Relaxed surfaces of GaN6Sc6 (I4/mmm)

Miller indices refer to the conventional cell with roughly a = 3.2 Å, c = 30.7 Å. A slab's termination, or an adsorbate's site, needn't be the most stable one. Unless it was free, the lattice is the bulk crystal's, which may come from another functional.

A (001) slab (1 Ga, 6 N and 6 Sc atoms), relaxed in r2SCAN with the first 6 atoms held:
13
Lattice="3.1723 0 0 0 3.1723 0 0 0 28.1517" pbc="T T F"
Sc 0 0 11.743
N 1.586 1.586 11.708
N 0 0 13.978
Sc 1.586 1.586 13.981
Sc 0 0 16.222
N 1.586 1.586 16.225
Ga 0 0 7.384
N 0 0 9.501
Sc 1.586 1.586 9.538
N 0 0 18.482
Sc 1.586 1.586 18.479
Sc 0 0 20.666
N 1.586 1.586 20.674

A (112) slab (5 Ga, 30 N and 30 Sc atoms), relaxed in r2SCAN with the first 24 atoms held:
65
Lattice="4.4863 0 0 0 15.4659 0 0 0 25.6998" pbc="T T F"
N 0 8.357 10.942
Sc 2.243 8.353 10.942
Sc 0 10.567 11.266
N 2.243 10.602 11.271
N 0 12.752 11.586
Sc 2.243 12.786 11.591
Ga 0 14.815 11.889
N 0 1.413 12.191
Sc 2.243 1.378 12.186
Sc 0 3.597 12.512
N 2.243 3.563 12.507
N 0 5.808 12.836
Sc 2.243 5.811 12.836
Sc 0 8.028 13.161
N 2.243 8.031 13.162
Sc 2.243 10.242 13.486
N 0 10.276 13.491
N 2.243 12.426 13.806
Sc 0 12.461 13.811
Ga 2.243 14.49 14.108
Sc 0 1.053 14.406
N 2.243 1.087 14.411
N 0 3.237 14.726
Sc 2.243 3.272 14.731
Ga 0 0.057 7.524
N 0 2.031 7.831
Sc 2.243 2.111 7.914
N 2.243 4.22 8.116
Sc 0 4.254 8.156
N 0 6.448 8.435
Sc 2.243 6.453 8.46
Sc 0 8.646 8.779
N 2.243 8.664 8.759
Ga 2.243 14.835 8.773
Sc 2.243 10.831 9.094
N 0 10.886 9.08
Sc 0 13.005 9.392
N 2.243 13.008 9.39
Sc 0 1.689 10.03
N 2.243 1.778 10.013
N 0 3.921 10.288
Sc 2.243 3.925 10.327
Sc 0 6.132 10.627
N 2.243 6.152 10.611
Sc 0 5.473 15.037
N 2.243 5.472 15.077
N 0 7.702 15.403
Sc 2.243 7.687 15.367
Sc 0 9.892 15.682
N 2.243 9.935 15.722
Ga 0 14.262 15.956
Sc 2.243 12.121 16.158
N 0 12.202 16.2
Sc 2.243 0.817 16.577
N 0 0.677 16.691
N 2.243 2.889 16.918
Sc 0 2.969 16.895
N 0 5.12 17.244
Sc 2.243 5.164 17.217
Sc 0 7.337 17.535
N 2.243 7.328 17.563
Sc 2.243 9.524 17.865
N 0 9.556 17.894
Sc 0 11.588 18.248
N 2.243 11.633 18.208

A (110) slab (5 Ga, 30 N and 30 Sc atoms), relaxed in r2SCAN:
65
Lattice="4.4863 0 0 -2.2432 15.3024 0 0 0 23.8727" pbc="T T F"
N 0 1.981 7.422
N 2.243 13.322 7.422
Sc 2.243 2.15 7.533
Sc 0 4.326 7.499
N 2.243 4.258 7.453
N 0 6.515 7.462
Sc 2.243 6.542 7.497
Sc 0 8.761 7.497
N 2.243 8.787 7.462
N 0 11.044 7.453
Sc 2.243 10.976 7.499
Sc 0 13.152 7.533
Ga 0 0 7.843
Ga 2.243 0 9.685
Sc 0 2.087 9.741
N 2.243 2.139 9.651
N 0 4.279 9.659
Sc 2.243 4.313 9.712
Sc 0 6.538 9.691
N 2.243 6.538 9.66
N 0 8.764 9.66
Sc 2.243 8.764 9.691
Sc 0 10.989 9.712
N 2.243 11.023 9.659
N 0 13.164 9.651
Sc 2.243 13.215 9.741
Ga 0 0 11.936
Sc 2.243 2.046 11.936
N 0 2.149 11.936
Sc 0 4.323 11.936
N 2.243 4.286 11.936
N 0 6.539 11.936
Sc 2.243 6.539 11.936
Sc 0 8.763 11.936
N 2.243 8.764 11.936
N 0 11.016 11.936
Sc 2.243 10.979 11.936
N 2.243 13.154 11.936
Sc 0 13.257 11.936
Sc 0 2.087 14.132
Sc 2.243 13.215 14.132
Ga 2.243 0 14.188
N 2.243 2.139 14.222
N 0 4.279 14.214
Sc 2.243 4.313 14.16
Sc 0 6.538 14.182
N 2.243 6.538 14.213
N 0 8.764 14.213
Sc 2.243 8.764 14.182
Sc 0 10.989 14.16
N 2.243 11.023 14.214
N 0 13.164 14.222
Ga 0 0 16.029
Sc 2.243 2.15 16.34
Sc 0 13.152 16.34
Sc 0 4.326 16.374
N 2.243 4.258 16.42
N 0 6.515 16.411
Sc 2.243 6.542 16.375
Sc 0 8.761 16.375
N 2.243 8.787 16.411
N 0 11.044 16.42
Sc 2.243 10.976 16.374
N 0 1.981 16.45
N 2.243 13.322 16.45

A (116) slab (5 Ga, 30 N and 30 Sc atoms), relaxed in r2SCAN with the first 30 atoms held:
65
Lattice="4.4863 0 0 0 16.7167 0 0 0 27.6227" pbc="T T F"
Sc 0 14.079 11.557
N 2.243 14.111 11.571
N 0 9.39 11.945
Sc 2.243 9.421 11.959
Sc 0 4.417 12.209
N 2.243 4.42 12.21
N 0 16.1 12.446
Sc 2.243 16.132 12.46
Ga 0 11.299 12.785
N 0 6.498 13.124
Sc 2.243 6.465 13.11
Sc 0 1.463 13.36
N 2.243 1.46 13.359
N 0 13.208 13.624
Sc 2.243 13.176 13.61
Sc 0 8.518 14.012
N 2.243 8.487 13.998
N 0 3.517 14.264
Sc 2.243 3.514 14.262
Sc 0 15.229 14.513
N 2.243 15.197 14.499
Ga 2.243 10.396 14.838
Sc 0 5.562 15.163
N 2.243 5.594 15.177
N 0 0.557 15.412
Sc 2.243 0.56 15.414
Sc 0 12.273 15.664
N 2.243 12.305 15.678
N 0 7.584 16.052
Sc 2.243 7.615 16.066
Sc 0 16.005 7.583
N 2.243 16.001 7.603
N 0 1.207 8.409
Sc 2.243 1.237 8.426
Ga 0 12.812 8.888
Sc 0 3.282 9.317
N 2.243 3.29 9.306
N 0 14.964 9.482
Sc 2.243 15.027 9.456
N 0 5.318 10.205
Sc 2.243 5.315 10.212
Sc 0 0.33 10.444
N 2.243 0.314 10.41
Ga 2.243 12.248 10.704
Sc 0 7.36 11.103
N 2.243 7.395 11.1
N 0 2.374 11.295
Sc 2.243 2.375 11.316
Sc 0 2.6 16.311
N 2.243 2.585 16.316
N 0 14.295 16.502
Sc 2.243 14.322 16.514
Ga 0 9.547 16.732
N 0 4.645 17.199
Sc 2.243 4.646 17.179
Sc 0 16.376 17.413
N 2.243 16.363 17.416
N 2.243 6.622 18.11
Sc 0 6.644 18.155
N 0 1.674 18.307
Sc 2.243 1.691 18.304
Sc 0 3.724 19.202
N 2.243 3.729 19.212
N 0 5.687 20.005
Sc 2.243 5.678 19.994

A (114) slab (5 Ga, 30 N and 30 Sc atoms), relaxed in r2SCAN with the first 27 atoms held:
65
Lattice="4.4863 0 0 2.2432 15.9465 0 0 0 26.6615" pbc="T T F"
Ga 2.243 13.422 11.178
Sc 2.243 6.524 11.493
N 4.486 6.527 11.494
N 2.243 15.423 11.765
Sc 4.486 15.39 11.755
N 2.243 8.705 12.133
Sc 4.486 8.671 12.123
N 2.243 1.562 12.376
Sc 4.486 1.596 12.386
N 4.486 10.79 12.744
Sc 2.243 10.823 12.754
Sc 2.243 3.743 13.016
N 4.486 3.74 13.015
Ga 4.486 12.791 13.331
N 2.243 5.896 13.647
Sc 4.486 5.893 13.646
Sc 2.243 14.759 13.908
N 4.486 14.792 13.917
Sc 2.243 8.04 14.275
N 4.486 8.074 14.285
N 4.486 0.931 14.529
Sc 2.243 0.965 14.539
N 2.243 10.159 14.897
Sc 4.486 10.192 14.906
N 2.243 3.109 15.167
Sc 4.486 3.112 15.168
Ga 2.243 12.16 15.483
Sc 2.243 0.848 7.543
N 4.486 0.839 7.572
N 2.243 2.842 8.138
Sc 4.486 2.872 8.157
Sc 2.243 5.017 8.775
N 4.486 5.027 8.76
Ga 4.486 13.938 9.223
N 2.243 7.148 9.388
Sc 4.486 7.14 9.395
Sc 4.486 0.077 9.536
N 2.243 0.034 9.566
Sc 2.243 9.283 10.033
N 4.486 9.319 10.014
N 4.486 2.214 10.237
Sc 2.243 2.235 10.267
Sc 4.486 11.386 10.598
N 2.243 11.357 10.702
N 2.243 4.374 10.851
Sc 4.486 4.374 10.872
Sc 2.243 5.262 15.79
N 4.486 5.262 15.811
N 2.243 14.225 15.96
Sc 4.486 14.196 16.063
N 2.243 7.422 16.425
Sc 4.486 7.401 16.394
N 2.243 0.317 16.647
Sc 4.486 0.352 16.629
Sc 2.243 9.558 17.125
N 4.486 9.602 17.096
Sc 2.243 2.496 17.266
N 4.486 2.488 17.273
Ga 4.486 11.644 17.438
N 2.243 4.609 17.901
Sc 4.486 4.619 17.887
Sc 2.243 6.763 18.504
N 4.486 6.794 18.524
N 2.243 8.797 19.09
Sc 4.486 8.787 19.119

A (118) slab (6 Ga, 36 N and 36 Sc atoms), relaxed in r2SCAN with the first 44 atoms held:
78
Lattice="4.4863 0 0 2.2432 17.739 0 0 0 30.2409" pbc="T T F"
Sc 2.243 4.958 11.981
N 4.486 4.988 11.999
Ga 4.486 9.797 12.218
N 4.486 14.605 12.437
Sc 2.243 14.635 12.455
Sc 2.243 1.894 12.785
N 4.486 1.896 12.786
N 2.243 6.863 13.098
Sc 4.486 6.893 13.116
Sc 2.243 11.566 13.255
N 4.486 11.596 13.273
N 2.243 16.562 13.585
Sc 4.486 16.565 13.586
Sc 4.486 3.824 13.916
N 2.243 3.854 13.934
Ga 2.243 8.662 14.153
N 2.243 13.47 14.372
Sc 4.486 13.5 14.39
N 2.243 0.762 14.721
Sc 4.486 0.759 14.72
N 4.486 5.728 15.033
Sc 2.243 5.758 15.051
Sc 4.486 10.431 15.19
N 2.243 10.461 15.208
Sc 2.243 15.43 15.521
N 4.486 15.428 15.52
Sc 2.243 2.689 15.851
N 4.486 2.719 15.869
Ga 4.486 7.527 16.088
N 4.486 12.335 16.307
Sc 2.243 12.366 16.325
N 2.243 17.366 16.656
Sc 4.486 17.363 16.655
N 2.243 4.594 16.968
Sc 4.486 4.624 16.986
Sc 2.243 9.296 17.125
N 4.486 9.326 17.143
N 2.243 14.293 17.455
Sc 4.486 14.296 17.456
N 2.243 1.585 17.804
Sc 4.486 1.554 17.786
Ga 2.243 6.393 18.023
N 2.243 11.201 18.242
Sc 4.486 11.231 18.26
N 2.243 15.049 7.626
Sc 4.486 15.056 7.604
Ga 4.486 11.69 8.54
N 4.486 16.874 8.636
Sc 2.243 16.904 8.656
N 4.486 13.808 9.373
Sc 2.243 13.88 9.356
Sc 2.243 1.101 9.776
N 4.486 1.105 9.766
Ga 2.243 10.95 10.31
N 2.243 15.761 10.522
Sc 4.486 15.788 10.557
N 2.243 3.02 10.888
Sc 4.486 3.015 10.901
N 2.243 12.723 11.369
Sc 4.486 12.752 11.356
N 4.486 17.708 11.637
Sc 2.243 17.709 11.663
Sc 2.243 16.214 18.583
N 4.486 16.203 18.59
N 4.486 3.436 18.895
Sc 2.243 3.428 18.956
Sc 2.243 13.174 19.345
N 4.486 13.16 19.35
Sc 2.243 0.39 19.682
N 4.486 0.393 19.705
N 2.243 15.067 20.468
Sc 4.486 15.083 20.467
N 2.243 2.282 20.823
Sc 4.486 2.286 20.823
Sc 2.243 17.011 21.591
N 4.486 17.015 21.595
Sc 2.243 1.129 22.59
N 4.486 1.136 22.599
